Relaxed surfaces of Ba3PtO4 (I4/mmm)

Miller indices refer to the conventional cell with roughly a = 6.5 Å, c = 7.2 Å. A slab's termination, or an adsorbate's site, needn't be the most stable one. Unless it was free, the lattice is the bulk crystal's, which may come from another functional.

A (110) slab (9 Ba, 12 O and 3 Pt atoms), relaxed in r2SCAN+rVV10 with the first 8 atoms held:
24
Lattice="5.7211 0 0 -1.3936 5.5488 0 0 0 27.2961" pbc="T T F"
Ba 0 0 12.411
O 3.771 1.521 12.411
Pt 2.164 2.774 12.411
O 0.557 4.028 12.411
O 2.164 2.774 14.449
Ba 2.861 0 14.667
Ba -0.697 2.774 14.667
O 0 0 14.885
Ba 2.164 2.774 7.713
Pt 0 0 8.113
O 4.128 1.243 8.099
O 0.2 4.306 8.099
O 0 0 10.015
Ba 2.861 0 10.141
Ba -0.697 2.774 10.141
O 2.164 2.774 10.293
Ba 2.164 2.774 16.938
Pt 0 0 16.961
O 4.117 1.251 16.976
O 0.21 4.298 16.976
O 0 0 19.004
Ba 2.861 0 19.09
Ba -0.697 2.774 19.09
O 2.164 2.774 19.372

A (213) slab (36 Ba, 48 O and 12 Pt atoms), relaxed in r2SCAN+rVV10 with the first 38 atoms held:
96
Lattice="11.4422 0 0 -2.1637 13.8154 0 0 0 26.6715" pbc="T T F"
O 1.394 3.537 11.349
O 7.115 3.537 11.349
Ba 4.254 3.324 11.393
Ba 9.975 3.324 11.393
O 3.344 10.259 11.524
O 9.065 10.259 11.524
Ba 1.394 1.114 11.846
Ba 7.115 1.114 11.846
O 3.001 5.785 12.167
O 8.722 5.785 12.167
O -0.77 12.507 12.342
O 4.951 12.507 12.342
Ba 2.09 12.72 12.299
Ba 7.812 12.72 12.299
Pt -0.77 10.51 12.752
Pt 4.951 10.51 12.752
Ba 2.09 8.301 13.205
Ba 7.812 8.301 13.205
O -0.77 8.514 13.161
O 4.951 8.514 13.161
O 3.344 1.42 13.336
O 9.065 1.42 13.336
Ba -0.77 6.091 13.658
Ba 4.951 6.091 13.658
O 0.837 10.762 13.979
O 6.558 10.762 13.979
Ba 2.09 3.881 14.11
Ba 7.812 3.881 14.11
O 4.951 3.668 14.154
O 10.672 3.668 14.154
Pt 4.951 1.671 14.563
Pt 10.672 1.671 14.563
Ba -0.073 13.277 15.016
Ba 5.648 13.277 15.016
O 2.787 13.49 14.973
O 8.508 13.49 14.973
O 1.18 6.396 15.148
O 6.901 6.396 15.148
Ba 3.465 5.255 8.546
Ba 9.265 5.251 8.512
Ba 0.81 2.634 8.727
O 9.281 2.799 8.735
Ba 6.533 2.883 8.69
O 3.694 2.856 8.82
O -0.561 9.725 8.923
O 5.157 9.697 8.926
Pt 9.319 0.723 9.233
O 1.889 0.62 9.256
Pt 3.865 0.75 9.373
Ba 1.877 9.866 9.367
Ba 7.61 9.864 9.355
O -0.146 5.269 9.593
O 5.553 5.29 9.605
O 7.234 12.576 9.556
O 5.906 0.827 9.669
Ba 4.564 12.013 9.683
Ba -1.084 12.071 9.656
O 1.754 12.553 9.738
O 7.476 7.509 10.345
O 1.739 7.512 10.365
O 10.761 1.044 10.454
Ba 4.726 7.947 10.565
Ba -1.001 7.966 10.572
Pt 1.467 5.54 10.89
Pt 7.198 5.547 10.879
Ba 2.948 11.01 15.292
Ba 8.474 10.963 15.451
O 0.937 1.85 15.672
O 2.844 8.623 15.946
O 8.644 8.556 15.859
Ba 0 8.762 15.891
O 6.467 1.991 15.954
Ba 5.788 8.605 16.096
Pt 2.845 6.599 16.297
Pt 8.571 6.587 16.286
O 2.75 4.591 16.724
O 8.409 4.595 16.75
Ba 5.44 4.701 16.801
Ba -0.303 4.724 16.89
O -1.125 11.343 17.067
Ba 5.237 0.184 17.527
O 4.457 6.972 17.531
O 10.174 6.959 17.499
Ba 8.49 2.325 17.605
Ba 8.881 13.737 17.612
Ba 2.019 2.37 17.749
O 3.807 11.596 17.691
O 5.73 13.563 17.671
O 0.385 13.665 17.706
Pt 5.849 11.551 17.842
O 7.192 10.24 17.964
Pt 0.545 11.635 17.963
O 10.961 2.316 18.279
O 0.6 9.65 18.361
Ba 3.031 9.074 18.489
Ba 9.423 9.058 18.566
